Relaxed surfaces of NaSrSnNbO6 (P21)

Miller indices refer to the conventional cell with roughly a = 5.6 Å, b = 5.6 Å, c = 7.9 Å, beta = 90.1°. A slab's termination, or an adsorbate's site, needn't be the most stable one. Unless it was free, the lattice is the bulk crystal's, which may come from another functional.

A (001) slab (4 Na, 4 Nb, 24 O, 4 Sn and 4 Sr atoms), relaxed in r2SCAN+rVV10:
40
Lattice="5.5951 0 0 0 5.6118 0 0 0 31.2968" pbc="T T F"
O 4.672 2.751 7.686
Na 1.334 2.861 7.951
O 2.636 1.498 9.323
O 2.785 4.218 9.309
Nb 4.175 2.773 9.378
Sn 1.409 5.595 9.774
O 5.504 1.333 9.94
O 0.042 4.126 9.896
O 3.855 2.849 11.626
O 1.766 0.029 11.728
Sr 1.362 2.715 11.659
Sr 4.239 5.495 11.652
O 5.476 1.236 13.357
O 0.171 4.11 13.362
Sn 4.186 2.809 13.645
Nb 1.393 0.007 13.809
O 2.561 1.584 13.922
O 2.949 4.439 13.923
Na 4.162 0.109 15.65
O 4.604 2.728 15.646
Na 1.414 2.915 15.647
O 0.972 5.534 15.651
O 2.626 1.633 17.374
O 3.015 4.39 17.375
Nb 4.183 2.813 17.488
Sn 1.39 0.003 17.652
O 5.404 1.304 17.934
O 0.1 4.042 17.939
Sr 1.337 2.69 19.644
O 3.81 2.835 19.569
Sr 4.214 5.521 19.638
O 1.721 0.043 19.671
O 5.533 1.32 21.4
O 0.071 4.139 21.357
Sn 4.167 2.789 21.523
Nb 1.4 5.579 21.919
O 2.791 1.412 21.988
O 2.94 4.304 21.974
Na 4.242 0.056 23.345
O 0.904 5.557 23.611

A (001) slab (4 Na, 4 Nb, 24 O, 4 Sn and 4 Sr atoms), relaxed in r2SCAN+rVV10 with the first 17 atoms held:
40
Lattice="5.5951 0 0 0 5.6118 0 0 0 29.6275" pbc="T T F"
O 4.594 2.719 11.733
O 3.005 4.375 13.444
O 2.622 1.617 13.453
Nb 4.182 2.797 13.597
Sn 1.382 5.601 13.65
O 5.412 1.284 13.98
O 0.105 4.042 13.98
O 3.855 2.84 15.647
O 1.711 0.034 15.697
Sr 1.361 2.676 15.672
Sr 4.205 5.482 15.672
O 5.461 1.236 17.365
O 0.153 4.09 17.365
Sn 4.184 2.796 17.695
Nb 1.383 5.603 17.748
O 2.561 1.569 17.901
O 2.944 4.423 17.892
O 3.937 2.876 7.697
O 1.682 0.064 7.782
Sr 1.462 2.652 7.868
Sr 4.153 5.459 7.867
O 5.435 1.195 9.444
O 0.232 4.045 9.452
Sn 4.207 2.797 9.739
Nb 1.406 5.602 9.777
O 2.522 1.645 9.941
O 3.034 4.5 9.932
Na 4.197 0.089 11.746
Na 1.399 2.898 11.741
O 1.01 5.524 11.668
O 0.963 5.545 19.615
O 4.61 2.754 19.689
Na 1.47 2.779 19.822
Na 4.137 5.575 19.851
O 2.796 1.391 21.481
Nb 4.269 2.758 21.506
O 2.804 4.13 21.483
Sn 1.356 5.564 21.584
O 5.53 1.371 21.95
O 5.539 4.133 21.955

A (001) slab (6 Na, 6 Nb, 36 O, 6 Sn and 6 Sr atoms), relaxed in r2SCAN+rVV10 with the first 24 atoms held:
60
Lattice="5.5951 0 0 0 5.6118 0 0 0 39.2441" pbc="T T F"
Na 4.166 0.086 15.649
Na 1.409 2.892 15.647
O 0.982 5.525 15.614
O 4.594 2.719 15.683
O 2.622 1.617 17.403
O 3.005 4.375 17.394
Nb 4.182 2.797 17.547
Sn 1.382 5.601 17.6
O 5.412 1.284 17.929
O 0.105 4.042 17.93
O 1.711 0.034 19.647
Sr 1.361 2.676 19.622
O 3.855 2.84 19.597
Sr 4.205 5.482 19.622
O 5.461 1.236 21.314
O 0.153 4.09 21.315
Sn 4.184 2.796 21.644
Nb 1.383 5.603 21.698
O 2.944 4.423 21.841
O 2.561 1.569 21.85
Na 4.157 0.086 23.597
O 4.584 2.719 23.63
Na 1.399 2.892 23.595
O 0.972 5.525 23.561
O 4.69 2.741 7.688
Na 1.352 2.858 7.951
O 2.648 1.496 9.322
O 2.809 4.214 9.306
Nb 4.195 2.764 9.381
Sn 1.426 5.587 9.761
O 5.519 1.319 9.936
O 0.066 4.113 9.892
O 3.879 2.842 11.631
O 1.782 0.02 11.717
Sr 1.384 2.704 11.655
Sr 4.258 5.48 11.651
O 5.494 1.229 13.351
O 0.196 4.094 13.359
Sn 4.208 2.798 13.664
Nb 1.417 5.61 13.779
O 2.575 1.58 13.912
O 2.978 4.44 13.91
O 2.587 1.634 25.334
O 2.991 4.386 25.332
Nb 4.149 2.804 25.465
Sn 1.358 5.604 25.58
O 5.37 1.288 25.885
O 0.072 4.035 25.893
O 3.784 2.825 27.527
O 1.687 0.036 27.613
Sr 1.307 2.674 27.593
Sr 4.182 5.51 27.589
O 0.047 4.125 29.308
O 5.5 1.307 29.352
Sn 4.139 2.781 29.483
O 2.757 1.408 29.938
O 2.918 4.302 29.922
Nb 1.371 5.57 29.863
Na 4.214 0.052 31.293
O 0.876 5.547 31.556
